Relaxed structures from a DFT study of these cases:
- a 2-atom Ir cluster on monolayer MoSe2
- a single Ir adatom on monolayer MoSe2
- a 3-atom Ir cluster on monolayer MoSe2
- a 4-atom Ir cluster on monolayer MoSe2
- a 5-atom Ir cluster on monolayer MoSe2
- a 6-atom Ir cluster on monolayer MoSe2

They can include metastable forms and reference structures, such as a clean host or a free molecule. Learned potentials proposed many of the starting structures, and made any amorphous part.

A slab (IrMo16Se32, net moment 1 μB), relaxed in r2SCAN+rVV10:
49
Lattice="13.2152 0 0 6.6076 11.4447 0 0 0 21.8" pbc="T T F"
Se 8.275 0.944 1.986
Se 11.559 0.943 1.993
Se 1.651 0.95 1.975
Se 4.965 0.96 1.98
Se 3.308 3.83 1.979
Se 6.606 3.833 1.985
Se 9.912 3.815 1.98
Se 13.206 3.811 1.976
Se 8.249 6.677 1.993
Se 11.555 6.67 1.976
Se 14.858 6.67 1.984
Se 6.584 9.523 2.043
Se 9.908 9.539 1.974
Se 13.229 9.533 1.978
Se 4.95 6.721 2.062
Se 16.554 9.51 2.061
Mo 3.311 0.004 3.632
Mo 1.652 2.862 3.626
Mo 4.958 2.87 3.638
Mo 8.259 2.861 3.632
Mo 11.561 2.857 3.644
Mo 9.908 5.722 3.643
Mo 13.207 5.717 3.64
Mo 11.564 8.583 3.625
Mo 13.223 11.442 3.638
Mo 9.923 0.013 3.668
Mo 13.222 0.023 3.657
Mo 6.626 5.727 3.667
Mo 16.478 5.725 3.657
Mo 14.848 8.547 3.657
Mo 4.974 8.596 3.724
Mo 8.285 8.577 3.656
Se 1.674 0.978 5.293
Se 4.961 0.957 5.29
Se 8.249 0.973 5.299
Se 11.571 0.962 5.319
Se 3.287 3.796 5.295
Se 6.619 3.797 5.299
Se 9.91 3.813 5.295
Se 13.214 3.809 5.291
Se 8.272 6.678 5.319
Se 11.558 6.678 5.29
Se 14.839 6.66 5.321
Se 9.944 9.544 5.294
Se 13.19 9.532 5.294
Se 4.93 6.487 5.448
Se 6.784 9.637 5.409
Se 16.34 9.609 5.447
Ir 4.972 8.595 6.45

A slab (IrMo16Se32, net moment 1 μB), relaxed in r2SCAN+rVV10:
49
Lattice="13.2152 0 0 6.6076 11.4447 0 0 0 21.8" pbc="T T F"
Se 4.958 0.96 1.946
Se 8.261 0.961 1.946
Se 3.298 3.803 1.944
Se 9.917 3.804 1.947
Se 4.958 6.665 1.948
Se 8.257 6.666 1.946
Se 11.548 6.662 1.948
Se 14.882 6.662 1.947
Se 9.862 9.547 1.895
Se 16.57 9.548 1.894
Se 6.608 9.551 1.93
Se 1.655 0.962 1.964
Se 11.56 0.962 1.965
Se 6.608 3.795 1.96
Se 13.216 3.836 1.983
Se 13.216 9.53 2.155
Mo 6.608 0.112 3.638
Mo 1.66 2.869 3.623
Mo 4.931 2.855 3.61
Mo 8.282 2.853 3.611
Mo 11.558 2.869 3.622
Mo 3.31 5.694 3.605
Mo 6.608 5.713 3.599
Mo 9.903 5.698 3.607
Mo 13.216 5.746 3.644
Mo 11.368 8.543 3.611
Mo 15.062 8.542 3.609
Mo 4.977 8.597 3.59
Mo 8.237 8.596 3.59
Mo 6.607 11.442 3.608
Mo 9.911 11.425 3.617
Mo 16.519 11.425 3.618
Ir 13.213 9.409 5.04
Se 4.969 6.672 5.249
Se 1.649 0.954 5.268
Se 4.938 0.959 5.288
Se 8.278 0.958 5.289
Se 11.567 0.953 5.268
Se 3.308 3.811 5.284
Se 6.606 3.808 5.258
Se 9.908 3.812 5.282
Se 13.217 3.819 5.281
Se 8.245 6.674 5.251
Se 11.521 6.666 5.29
Se 14.911 6.666 5.29
Se 6.608 9.538 5.263
Se 9.842 9.544 5.298
Se 16.588 9.544 5.3
Se 13.21 9.581 7.255

A slab (IrMo16Se32, net moment 1 μB), relaxed in PBEsol:
49
Lattice="13.0708 0 0 6.5354 11.3196 0 0 0 21.5617" pbc="T T F"
Se 1.633 0.94 1.927
Se 4.91 0.949 1.935
Se 8.185 0.933 1.937
Se 11.433 0.931 1.946
Se 3.272 3.791 1.934
Se 6.534 3.793 1.938
Se 9.804 3.773 1.936
Se 13.061 3.77 1.929
Se 8.158 6.605 1.945
Se 11.43 6.596 1.928
Se 14.696 6.598 1.931
Se 9.799 9.434 1.927
Se 13.087 9.429 1.933
Se 4.897 6.651 2.017
Se 6.507 9.417 2.003
Se 16.376 9.406 2.016
Mo 3.273 0.003 3.592
Mo 9.814 0.013 3.628
Mo 13.078 0.024 3.618
Mo 4.904 2.839 3.597
Mo 8.168 2.829 3.591
Mo 11.437 2.824 3.603
Mo 14.704 2.832 3.584
Mo 6.554 5.664 3.628
Mo 9.799 5.662 3.603
Mo 13.064 5.656 3.598
Mo 16.296 5.667 3.617
Mo 14.689 8.45 3.616
Mo 8.194 8.482 3.617
Mo 11.438 8.488 3.584
Mo 13.079 11.318 3.597
Mo 4.915 8.499 3.691
Se 4.906 0.946 5.255
Se 11.444 0.95 5.287
Se 1.658 0.969 5.261
Se 8.158 0.963 5.268
Se 3.251 3.755 5.259
Se 6.547 3.755 5.267
Se 9.802 3.772 5.258
Se 13.07 3.768 5.256
Se 8.18 6.605 5.287
Se 11.433 6.605 5.256
Se 14.677 6.587 5.291
Se 9.837 9.441 5.261
Se 13.046 9.428 5.259
Se 4.876 6.4 5.415
Se 6.722 9.539 5.375
Se 16.148 9.511 5.413
Ir 4.915 8.499 6.416

A slab (IrMo16Se32, net moment 1 μB), relaxed in rev-vdW-DF2:
49
Lattice="13.2148 0 0 6.6074 11.4444 0 0 0 21.7994" pbc="T T F"
Se 8.275 0.944 1.968
Se 11.559 0.942 1.977
Se 1.651 0.951 1.957
Se 4.964 0.959 1.965
Se 3.308 3.832 1.964
Se 6.606 3.834 1.968
Se 9.912 3.814 1.966
Se 13.206 3.811 1.96
Se 4.951 6.721 2.048
Se 8.248 6.677 1.976
Se 11.556 6.67 1.959
Se 14.858 6.67 1.962
Se 6.582 9.522 2.034
Se 9.908 9.538 1.957
Se 13.231 9.533 1.964
Se 16.554 9.511 2.048
Mo 3.309 0.003 3.632
Mo 1.651 2.862 3.625
Mo 4.958 2.869 3.637
Mo 8.258 2.86 3.631
Mo 11.562 2.856 3.643
Mo 9.907 5.724 3.642
Mo 13.207 5.718 3.638
Mo 11.564 8.582 3.624
Mo 13.223 11.443 3.637
Mo 9.922 0.014 3.668
Mo 13.223 0.025 3.658
Mo 6.626 5.727 3.668
Mo 16.475 5.729 3.657
Mo 14.849 8.542 3.657
Mo 4.97 8.593 3.729
Mo 8.286 8.576 3.656
Se 1.676 0.98 5.311
Se 4.96 0.957 5.304
Se 8.248 0.974 5.316
Se 11.57 0.961 5.335
Se 3.287 3.796 5.308
Se 6.619 3.796 5.316
Se 9.91 3.814 5.308
Se 13.213 3.81 5.305
Se 8.271 6.678 5.335
Se 11.558 6.677 5.305
Se 14.837 6.659 5.34
Se 9.946 9.545 5.31
Se 13.189 9.533 5.308
Se 6.793 9.642 5.424
Se 4.93 6.476 5.465
Se 16.33 9.614 5.463
Ir 4.97 8.593 6.478

A slab (Ir2Mo16Se32, net moment 2 μB), relaxed in r2SCAN+rVV10:
50
Lattice="13.2152 0 0 6.6076 11.4447 0 0 0 21.8" pbc="T T F"
Se 8.263 6.671 1.948
Se 9.917 9.536 1.947
Se 1.623 0.973 1.969
Se 4.947 0.983 2.044
Se 8.236 0.967 2.028
Se 11.537 0.958 1.993
Se 6.578 3.807 2.044
Se 9.915 3.811 1.985
Se 13.244 3.804 2.007
Se 4.925 6.691 1.968
Se 11.582 6.665 1.983
Se 14.89 6.657 2.007
Se 13.221 9.536 1.985
Se 6.583 9.552 1.962
Se 16.502 9.557 1.993
Se 3.362 3.781 2.075
Mo 13.202 0.005 3.637
Mo 9.915 5.722 3.63
Mo 6.585 5.789 3.613
Mo 8.253 8.588 3.594
Mo 11.565 8.58 3.63
Mo 14.868 8.578 3.65
Mo 18.16 8.593 3.637
Mo 9.843 11.431 3.614
Mo 9.901 0.006 3.666
Mo 1.662 2.821 3.676
Mo 4.996 2.838 3.743
Mo 8.278 2.885 3.674
Mo 11.568 2.864 3.65
Mo 3.344 5.734 3.676
Mo 13.229 5.714 3.655
Mo 13.204 11.417 3.674
Se 1.627 0.922 5.321
Se 11.562 0.956 5.31
Se 9.947 3.833 5.314
Se 13.219 3.808 5.312
Se 4.971 6.714 5.321
Se 8.267 6.718 5.266
Se 11.561 6.677 5.292
Se 14.875 6.676 5.312
Se 6.61 9.536 5.274
Se 9.879 9.509 5.266
Se 13.217 9.497 5.314
Se 16.516 9.538 5.309
Se 4.881 0.695 5.392
Se 8.206 0.985 5.358
Se 3.283 3.828 5.424
Se 6.794 4.009 5.392
Ir 5.246 2.694 6.512
Ir 7.173 1.583 7.458

A slab (Ir2Mo16Se32, net moment 4 μB), relaxed in r2SCAN+rVV10:
50
Lattice="13.2152 0 0 6.6076 11.4447 0 0 0 21.8" pbc="T T F"
Se 1.653 0.96 1.984
Se 4.955 0.96 1.984
Se 8.261 0.955 1.983
Se 11.562 0.954 1.983
Se 6.608 3.815 1.988
Se 9.911 3.813 1.983
Se 13.214 3.815 1.988
Se 8.253 6.675 1.985
Se 11.569 6.675 1.985
Se 6.603 9.533 1.985
Se 9.911 9.537 1.988
Se 13.22 9.534 1.985
Se 16.519 9.537 1.987
Se 3.304 3.845 2.05
Se 4.929 6.662 2.052
Se 14.893 6.662 2.052
Mo 0.001 0 3.638
Mo 3.304 0.003 3.643
Mo 6.607 0 3.638
Mo 9.911 0 3.644
Mo 8.261 2.861 3.644
Mo 11.562 2.861 3.644
Mo 9.912 5.723 3.637
Mo 8.257 8.582 3.644
Mo 11.566 8.582 3.644
Mo 4.979 2.855 3.656
Mo 14.844 2.855 3.656
Mo 3.304 5.723 3.741
Mo 6.624 5.705 3.657
Mo 13.199 5.705 3.657
Mo 14.874 8.607 3.657
Mo 18.164 8.607 3.657
Se 1.643 0.937 5.304
Se 4.964 0.937 5.304
Se 8.26 0.954 5.297
Se 11.563 0.953 5.298
Se 6.621 3.807 5.319
Se 9.911 3.816 5.298
Se 13.202 3.807 5.318
Se 8.279 6.677 5.304
Se 11.544 6.677 5.304
Se 9.911 9.538 5.298
Se 6.618 9.554 5.304
Se 13.204 9.554 5.304
Se 16.519 9.552 5.321
Se 3.304 3.692 5.382
Se 5.057 6.735 5.383
Se 14.766 6.736 5.382
Ir 3.303 5.715 6.685
Ir 3.301 5.671 8.976

A slab (Ir2Mo16Se32), relaxed in r2SCAN+rVV10:
50
Lattice="13.2152 0 0 6.6076 11.4447 0 0 0 21.8" pbc="T T F"
Se 9.928 3.725 1.798
Se 13.199 3.726 1.798
Se 1.637 0.925 1.898
Se 4.955 0.947 1.901
Se 8.275 0.924 1.898
Se 11.563 0.912 1.933
Se 3.291 3.83 1.899
Se 6.62 3.83 1.899
Se 4.956 6.682 1.964
Se 8.257 6.711 2.024
Se 14.87 6.712 2.023
Se 6.622 9.497 1.998
Se 9.846 9.546 1.967
Se 13.279 9.545 1.969
Se 16.504 9.497 1.997
Se 11.564 6.681 2.138
Mo 1.633 2.829 3.536
Mo 8.278 2.828 3.537
Mo 4.956 2.865 3.538
Mo 3.284 0.043 3.579
Mo 6.627 0.043 3.579
Mo 11.563 2.849 3.558
Mo 9.802 5.502 3.592
Mo 13.327 5.503 3.592
Mo 3.309 5.7 3.6
Mo 6.602 5.7 3.601
Mo 6.609 11.435 3.599
Mo 16.518 11.434 3.599
Mo 18.171 8.599 3.655
Mo 11.56 8.879 3.658
Mo 8.205 8.644 3.773
Mo 14.924 8.644 3.773
Ir 10.297 7.166 5.09
Ir 12.83 7.168 5.087
Se 1.643 0.985 5.237
Se 4.956 1.012 5.214
Se 8.268 0.984 5.237
Se 11.564 0.964 5.232
Se 3.298 3.77 5.206
Se 6.613 3.769 5.207
Se 9.907 3.703 5.255
Se 13.22 3.703 5.255
Se 4.955 6.642 5.258
Se 6.543 9.615 5.347
Se 16.584 9.614 5.348
Se 9.863 9.738 5.401
Se 13.262 9.738 5.399
Se 7.948 6.738 5.516
Se 15.178 6.737 5.515
Se 11.566 6.519 7.034

A slab (Ir2Mo16Se32, net moment 2 μB), relaxed in PBEsol:
50
Lattice="13.0708 0 0 6.5354 11.3196 0 0 0 21.5617" pbc="T T F"
Se 11.41 0.947 1.946
Se 1.604 0.965 1.922
Se 9.805 3.766 1.939
Se 4.868 6.618 1.922
Se 8.173 6.596 1.898
Se 11.456 6.592 1.938
Se 6.509 9.448 1.911
Se 9.811 9.433 1.898
Se 13.078 9.435 1.939
Se 16.322 9.455 1.946
Se 4.898 0.978 2.002
Se 8.147 0.956 1.979
Se 3.327 3.739 2.025
Se 6.503 3.759 2.002
Se 13.098 3.763 1.962
Se 14.728 6.585 1.961
Mo 8.162 8.494 3.548
Mo 9.791 0.007 3.627
Mo 13.057 0.005 3.595
Mo 1.647 2.792 3.637
Mo 8.188 2.846 3.636
Mo 11.441 2.831 3.609
Mo 3.308 5.668 3.637
Mo 6.513 5.725 3.571
Mo 9.804 5.659 3.589
Mo 13.085 5.652 3.616
Mo 11.438 8.49 3.589
Mo 14.706 8.486 3.609
Mo 17.961 8.499 3.595
Mo 9.735 11.307 3.571
Mo 13.066 11.296 3.636
Mo 4.931 2.813 3.71
Se 8.177 6.649 5.231
Se 6.539 9.431 5.237
Se 9.768 9.404 5.231
Se 1.61 0.911 5.285
Se 11.437 0.944 5.275
Se 8.11 0.977 5.344
Se 9.838 3.791 5.282
Se 13.072 3.765 5.278
Se 4.918 6.64 5.285
Se 11.433 6.605 5.257
Se 14.712 6.606 5.278
Se 13.073 9.394 5.282
Se 16.338 9.433 5.275
Se 4.828 0.663 5.362
Se 3.242 3.788 5.391
Se 6.742 3.977 5.362
Ir 5.189 2.664 6.479
Ir 7.084 1.57 7.405

A slab (Ir2Mo16Se32, net moment 2 μB), relaxed in rev-vdW-DF2:
50
Lattice="13.2148 0 0 6.6074 11.4444 0 0 0 21.7994" pbc="T T F"
Se 8.264 6.67 1.929
Se 9.918 9.536 1.929
Se 6.582 9.552 1.942
Se 1.622 0.974 1.95
Se 4.95 0.983 2.034
Se 8.236 0.967 2.012
Se 11.536 0.959 1.975
Se 6.579 3.805 2.034
Se 9.913 3.808 1.971
Se 13.243 3.804 1.992
Se 4.923 6.692 1.95
Se 11.582 6.665 1.97
Se 14.89 6.657 1.991
Se 13.222 9.538 1.971
Se 16.501 9.557 1.975
Se 3.364 3.78 2.058
Mo 13.2 0.005 3.634
Mo 11.567 2.862 3.65
Mo 9.912 5.721 3.63
Mo 6.583 5.793 3.61
Mo 8.252 8.588 3.59
Mo 11.565 8.583 3.63
Mo 14.868 8.579 3.65
Mo 18.159 8.594 3.634
Mo 9.838 11.43 3.61
Mo 9.9 0.006 3.664
Mo 1.665 2.821 3.675
Mo 4.99 2.841 3.749
Mo 8.279 2.878 3.679
Mo 3.345 5.731 3.675
Mo 13.23 5.714 3.655
Mo 13.21 11.419 3.679
Se 1.625 0.922 5.335
Se 11.561 0.954 5.324
Se 9.95 3.833 5.332
Se 13.219 3.807 5.327
Se 4.969 6.715 5.334
Se 8.267 6.722 5.281
Se 11.561 6.677 5.306
Se 14.876 6.677 5.328
Se 6.609 9.536 5.286
Se 9.875 9.507 5.281
Se 13.219 9.495 5.333
Se 16.517 9.539 5.324
Se 4.877 0.679 5.405
Se 8.202 0.987 5.393
Se 3.284 3.826 5.439
Se 6.806 4.021 5.405
Ir 5.261 2.685 6.548
Ir 7.163 1.587 7.496

A slab (Ir2Mo16Se32, net moment 4 μB), relaxed in PBEsol:
50
Lattice="13.0708 0 0 6.5354 11.3196 0 0 0 21.5617" pbc="T T F"
Se 8.171 0.945 1.935
Se 11.435 0.945 1.935
Se 1.636 0.95 1.936
Se 4.9 0.95 1.936
Se 6.535 3.775 1.941
Se 9.803 3.773 1.936
Se 13.071 3.775 1.941
Se 8.162 6.6 1.94
Se 11.444 6.6 1.94
Se 6.531 9.427 1.938
Se 9.803 9.432 1.943
Se 13.075 9.428 1.937
Se 16.339 9.434 1.938
Se 3.268 3.809 2.008
Se 4.87 6.585 2.009
Se 14.736 6.585 2.009
Mo 0 0 3.594
Mo 3.268 0.004 3.602
Mo 6.535 0 3.594
Mo 9.803 0.001 3.602
Mo 4.925 2.824 3.616
Mo 8.17 2.83 3.603
Mo 11.436 2.83 3.603
Mo 14.681 2.824 3.616
Mo 6.55 5.642 3.62
Mo 13.056 5.642 3.619
Mo 9.803 5.66 3.598
Mo 8.165 8.487 3.604
Mo 11.441 8.487 3.604
Mo 14.713 8.514 3.615
Mo 17.963 8.514 3.616
Mo 3.268 5.659 3.71
Se 1.624 0.925 5.269
Se 4.912 0.925 5.269
Se 8.169 0.943 5.261
Se 11.437 0.943 5.261
Se 3.268 3.636 5.349
Se 6.549 3.764 5.286
Se 9.803 3.773 5.263
Se 13.057 3.764 5.285
Se 8.189 6.604 5.272
Se 11.418 6.604 5.272
Se 9.803 9.433 5.263
Se 16.338 9.45 5.284
Se 6.545 9.451 5.269
Se 13.061 9.451 5.269
Se 5.01 6.671 5.352
Se 14.595 6.672 5.352
Ir 3.267 5.653 6.654
Ir 3.265 5.601 8.937

A slab (Ir2Mo16Se32, net moment 4 μB), relaxed in rev-vdW-DF2:
50
Lattice="13.2148 0 0 6.6074 11.4444 0 0 0 21.7994" pbc="T T F"
Se 1.653 0.96 1.968
Se 4.954 0.96 1.968
Se 8.261 0.955 1.966
Se 11.562 0.955 1.967
Se 3.304 3.848 2.04
Se 6.607 3.816 1.971
Se 9.911 3.814 1.967
Se 13.215 3.816 1.972
Se 4.926 6.659 2.04
Se 8.252 6.673 1.969
Se 11.57 6.673 1.969
Se 14.896 6.659 2.04
Se 6.603 9.532 1.968
Se 9.911 9.537 1.974
Se 13.219 9.533 1.968
Se 16.519 9.538 1.969
Mo 0 0 3.636
Mo 3.304 0.004 3.643
Mo 6.607 0 3.636
Mo 9.911 0.001 3.643
Mo 8.26 2.861 3.643
Mo 11.562 2.861 3.643
Mo 9.911 5.723 3.637
Mo 8.255 8.581 3.643
Mo 11.567 8.581 3.643
Mo 4.98 2.854 3.656
Mo 14.843 2.854 3.656
Mo 6.624 5.704 3.658
Mo 13.198 5.705 3.658
Mo 14.875 8.608 3.655
Mo 18.162 8.608 3.655
Mo 3.304 5.721 3.75
Se 1.642 0.935 5.319
Se 4.966 0.935 5.319
Se 8.259 0.954 5.311
Se 11.563 0.954 5.311
Se 6.622 3.806 5.335
Se 9.911 3.814 5.312
Se 13.2 3.806 5.335
Se 8.279 6.676 5.32
Se 11.542 6.677 5.32
Se 9.911 9.537 5.312
Se 6.617 9.554 5.319
Se 13.205 9.555 5.319
Se 16.518 9.554 5.334
Se 3.304 3.684 5.4
Se 5.062 6.74 5.398
Se 14.759 6.742 5.399
Ir 3.304 5.72 6.734
Ir 3.3 5.699 9.034

A slab (Ir3Mo16Se32, net moment 1 μB), relaxed in r2SCAN+rVV10:
51
Lattice="13.2152 0 0 6.6076 11.4447 0 0 0 21.8" pbc="T T F"
Se 1.645 0.947 1.984
Se 8.267 0.947 1.984
Se 4.956 0.957 2.034
Se 11.563 0.955 1.992
Se 3.306 3.815 2.034
Se 6.607 3.815 2.033
Se 9.92 3.82 1.99
Se 13.207 3.82 1.99
Se 4.957 6.684 1.989
Se 8.265 6.681 1.996
Se 11.564 6.679 2.008
Se 14.862 6.681 1.995
Se 6.61 9.534 1.995
Se 9.911 9.532 1.997
Se 13.217 9.532 1.997
Se 16.517 9.533 1.996
Mo 8.291 2.842 3.646
Mo 14.835 2.842 3.646
Mo 6.605 11.442 3.649
Mo 16.522 11.442 3.649
Mo 4.956 2.861 3.693
Mo 11.562 2.865 3.651
Mo 9.908 5.72 3.659
Mo 13.218 5.72 3.66
Mo 6.606 5.753 3.654
Mo 16.519 5.755 3.653
Mo 4.956 8.584 3.652
Mo 8.262 8.582 3.657
Mo 11.563 8.589 3.662
Mo 14.863 8.581 3.656
Mo 9.882 11.433 3.654
Mo 13.244 11.432 3.653
Se 1.632 0.947 5.317
Se 4.956 0.906 5.311
Se 8.279 0.946 5.317
Se 11.563 0.95 5.305
Se 3.246 3.838 5.311
Se 6.666 3.837 5.312
Se 9.921 3.812 5.314
Se 13.205 3.812 5.314
Se 4.955 6.692 5.321
Se 8.263 6.684 5.319
Se 11.564 6.676 5.313
Se 14.863 6.685 5.32
Se 6.604 9.539 5.309
Se 9.906 9.532 5.319
Se 13.222 9.531 5.32
Se 16.522 9.539 5.309
Ir 4.954 1.538 7.566
Ir 3.705 3.564 7.556
Ir 6.205 3.563 7.558

A slab (Ir3Mo16Se32, net moment 3 μB), relaxed in r2SCAN+rVV10:
51
Lattice="13.2152 0 0 6.6076 11.4447 0 0 0 21.8" pbc="T T F"
Se 1.649 0.962 1.974
Se 4.956 0.958 2.011
Se 8.263 0.962 1.975
Se 11.564 0.973 1.984
Se 3.312 3.8 2.002
Se 6.6 3.801 2.001
Se 9.915 3.835 2.01
Se 13.213 3.837 2.01
Se 4.956 6.654 1.979
Se 8.264 6.651 1.984
Se 14.863 6.65 1.986
Se 6.608 9.539 1.956
Se 9.94 9.517 2.031
Se 13.187 9.517 2.031
Se 16.518 9.539 1.956
Se 11.564 6.714 2.073
Mo 0 0.001 3.629
Mo 3.286 0.011 3.639
Mo 6.624 0.01 3.639
Mo 9.911 0 3.629
Mo 3.304 5.711 3.649
Mo 6.607 5.712 3.649
Mo 4.955 8.58 3.611
Mo 8.225 8.555 3.623
Mo 14.9 8.555 3.624
Mo 1.65 2.857 3.651
Mo 4.955 2.864 3.679
Mo 8.261 2.858 3.651
Mo 11.564 2.87 3.658
Mo 9.884 5.736 3.683
Mo 13.242 5.736 3.685
Mo 11.562 8.604 3.741
Se 4.957 0.904 5.327
Se 11.563 0.946 5.293
Se 1.633 0.957 5.304
Se 8.278 0.957 5.302
Se 3.297 3.815 5.319
Se 6.615 3.816 5.319
Se 9.904 3.804 5.318
Se 13.225 3.803 5.319
Se 4.955 6.682 5.289
Se 8.23 6.684 5.323
Se 14.897 6.684 5.323
Se 6.578 9.534 5.278
Se 16.548 9.534 5.279
Se 11.564 6.632 5.394
Se 9.724 9.601 5.373
Se 13.4 9.6 5.372
Ir 11.563 8.735 6.626
Ir 11.533 11.143 7.509
Ir 11.585 9.318 8.937

A slab (Ir3Mo16Se32, net moment 1 μB), relaxed in r2SCAN+rVV10:
51
Lattice="13.2152 0 0 6.6076 11.4447 0 0 0 21.8" pbc="T T F"
Se 6.637 9.557 1.938
Se 1.66 0.956 1.966
Se 4.96 0.954 2.002
Se 8.241 0.97 2.002
Se 11.544 0.964 1.978
Se 3.287 3.828 2.035
Se 6.591 3.8 2.023
Se 9.885 3.817 2.002
Se 13.188 3.827 1.984
Se 4.945 6.679 2.019
Se 8.291 6.68 1.969
Se 11.591 6.67 2.01
Se 9.936 9.534 1.998
Se 13.232 9.521 2.017
Se 16.472 9.563 1.959
Se 14.892 6.641 2.052
Mo 0.003 0.002 3.613
Mo 3.305 0.001 3.65
Mo 9.895 0.007 3.643
Mo 14.801 2.848 3.632
Mo 11.547 2.864 3.647
Mo 6.665 5.736 3.643
Mo 8.264 8.582 3.634
Mo 18.171 8.688 3.589
Mo 4.941 2.841 3.684
Mo 8.247 2.856 3.676
Mo 3.314 5.703 3.697
Mo 9.921 5.729 3.652
Mo 13.216 5.684 3.682
Mo 11.577 8.574 3.668
Mo 14.897 8.581 3.68
Mo 13.218 11.439 3.664
Se 5.085 6.839 5.189
Se 1.624 0.934 5.289
Se 4.959 0.921 5.326
Se 8.258 0.95 5.325
Se 11.563 0.951 5.285
Se 9.909 3.818 5.316
Se 13.185 3.785 5.329
Se 8.289 6.69 5.311
Se 11.564 6.668 5.327
Se 9.907 9.536 5.303
Se 13.226 9.534 5.323
Se 6.617 9.564 5.289
Se 16.537 9.563 5.311
Se 3.233 3.6 5.408
Se 6.569 3.837 5.376
Se 14.848 6.681 5.421
Ir 3.612 5.637 6.512
Ir 5.793 4.803 7.43
Ir 5.521 7.176 7.464

A slab (Ir3Mo16Se32, net moment 3 μB), relaxed in r2SCAN+rVV10:
51
Lattice="13.2152 0 0 6.6076 11.4447 0 0 0 21.8" pbc="T T F"
Se 6.604 3.761 1.933
Se 8.304 6.705 1.932
Se 8.261 0.936 1.965
Se 11.584 0.949 1.998
Se 1.636 0.962 2.032
Se 4.933 0.966 2.009
Se 3.286 3.831 2.041
Se 9.933 3.802 1.964
Se 13.229 3.8 1.997
Se 4.942 6.684 2.025
Se 11.58 6.684 1.964
Se 14.871 6.676 2.023
Se 6.583 9.545 2.04
Se 13.214 9.538 1.986
Se 16.521 9.534 2.023
Se 9.891 9.551 2.008
Mo 6.606 0.006 3.641
Mo 9.915 0.029 3.641
Mo 8.264 2.846 3.61
Mo 11.569 2.858 3.648
Mo 6.723 5.656 3.563
Mo 9.927 5.727 3.609
Mo 13.192 5.704 3.641
Mo 11.558 8.583 3.641
Mo 3.292 0.006 3.675
Mo 13.201 0.004 3.692
Mo 4.963 2.878 3.668
Mo 14.856 2.87 3.691
Mo 16.482 5.708 3.692
Mo 8.249 8.568 3.666
Mo 14.852 8.592 3.666
Mo 18.164 8.623 3.692
Se 5.12 6.581 5.134
Se 1.648 0.956 5.346
Se 4.965 0.955 5.314
Se 8.255 0.971 5.292
Se 11.545 0.972 5.328
Se 6.655 3.8 5.284
Se 9.907 3.818 5.272
Se 13.192 3.822 5.328
Se 8.297 6.643 5.283
Se 11.546 6.671 5.291
Se 9.915 9.527 5.313
Se 13.181 9.557 5.304
Se 14.743 6.718 5.385
Se 16.419 9.624 5.386
Se 3.308 3.771 5.451
Se 6.649 9.553 5.451
Ir 3.46 5.967 6.643
Ir 4.822 8.326 6.642
Ir 17.288 7.187 8.624

A slab (Ir3Mo16Se32, net moment 3 μB), relaxed in r2SCAN+rVV10:
51
Lattice="13.2152 0 0 6.6076 11.4447 0 0 0 21.8" pbc="T T F"
Se 11.564 0.948 1.968
Se 1.659 0.957 1.993
Se 4.961 0.957 1.997
Se 8.25 0.954 1.978
Se 3.311 3.825 2.019
Se 6.603 3.807 1.978
Se 9.907 3.812 1.968
Se 13.222 3.795 1.96
Se 4.946 6.674 2.042
Se 8.254 6.68 1.968
Se 11.55 6.692 1.96
Se 6.595 9.53 1.985
Se 9.918 9.542 1.993
Se 13.227 9.538 2.019
Se 16.512 9.53 2.042
Se 14.891 6.69 2.07
Mo 9.906 0.035 3.639
Mo 13.211 -0.001 3.638
Mo 8.258 2.86 3.636
Mo 11.567 2.855 3.622
Mo 6.635 5.7 3.639
Mo 9.908 5.729 3.622
Mo 13.144 5.681 3.622
Mo 8.257 8.581 3.638
Mo 3.308 0.003 3.652
Mo 6.619 0.009 3.656
Mo 4.969 2.867 3.656
Mo 14.861 2.866 3.655
Mo 3.341 5.671 3.704
Mo 4.973 8.593 3.686
Mo 11.564 8.576 3.655
Mo 14.841 8.642 3.704
Se 14.763 6.616 5.247
Se 1.641 0.943 5.301
Se 4.961 0.957 5.309
Se 8.264 0.972 5.31
Se 11.57 0.972 5.293
Se 6.626 3.81 5.31
Se 9.915 3.817 5.277
Se 13.191 3.795 5.298
Se 8.279 6.673 5.293
Se 11.534 6.665 5.298
Se 9.897 9.534 5.301
Se 6.643 9.558 5.311
Se 3.306 3.689 5.433
Se 5.075 6.698 5.379
Se 13.107 9.602 5.433
Se 16.598 9.63 5.379
Ir 16.458 5.797 6.627
Ir 14.902 8.493 6.627
Ir 15.731 7.175 8.453

A slab (Ir3Mo16Se32, net moment 1 μB), relaxed in PBEsol:
51
Lattice="13.0708 0 0 6.5354 11.3196 0 0 0 21.5617" pbc="T T F"
Se 1.643 0.948 1.923
Se 11.418 0.956 1.932
Se 13.044 3.786 1.94
Se 8.205 6.607 1.92
Se 6.57 9.457 1.888
Se 16.283 9.463 1.906
Se 4.904 0.944 1.954
Se 8.15 0.961 1.953
Se 3.253 3.788 1.992
Se 6.516 3.753 1.97
Se 9.78 3.776 1.957
Se 4.888 6.602 1.977
Se 11.466 6.596 1.967
Se 14.73 6.567 2.007
Se 9.828 9.43 1.954
Se 13.087 9.417 1.971
Mo 17.969 8.601 3.536
Mo 0.002 0.003 3.574
Mo 3.268 0.003 3.611
Mo 9.786 0.007 3.601
Mo 4.889 2.809 3.646
Mo 8.156 2.827 3.634
Mo 11.422 2.833 3.61
Mo 14.641 2.82 3.596
Mo 13.074 5.62 3.646
Mo 6.596 5.667 3.597
Mo 9.812 5.666 3.614
Mo 8.17 8.487 3.594
Mo 11.451 8.48 3.63
Mo 14.735 8.487 3.64
Mo 13.073 11.316 3.621
Mo 3.273 5.64 3.664
Se 5.039 6.775 5.133
Se 1.605 0.924 5.258
Se 4.905 0.908 5.294
Se 8.169 0.94 5.289
Se 11.436 0.938 5.252
Se 13.043 3.743 5.301
Se 6.498 3.795 5.342
Se 9.8 3.775 5.283
Se 8.192 6.617 5.281
Se 11.436 6.594 5.294
Se 9.797 9.431 5.269
Se 13.082 9.434 5.289
Se 6.54 9.453 5.257
Se 16.362 9.458 5.275
Se 3.203 3.546 5.383
Se 14.677 6.614 5.392
Ir 3.573 5.588 6.474
Ir 5.766 4.774 7.376
Ir 5.492 7.14 7.403
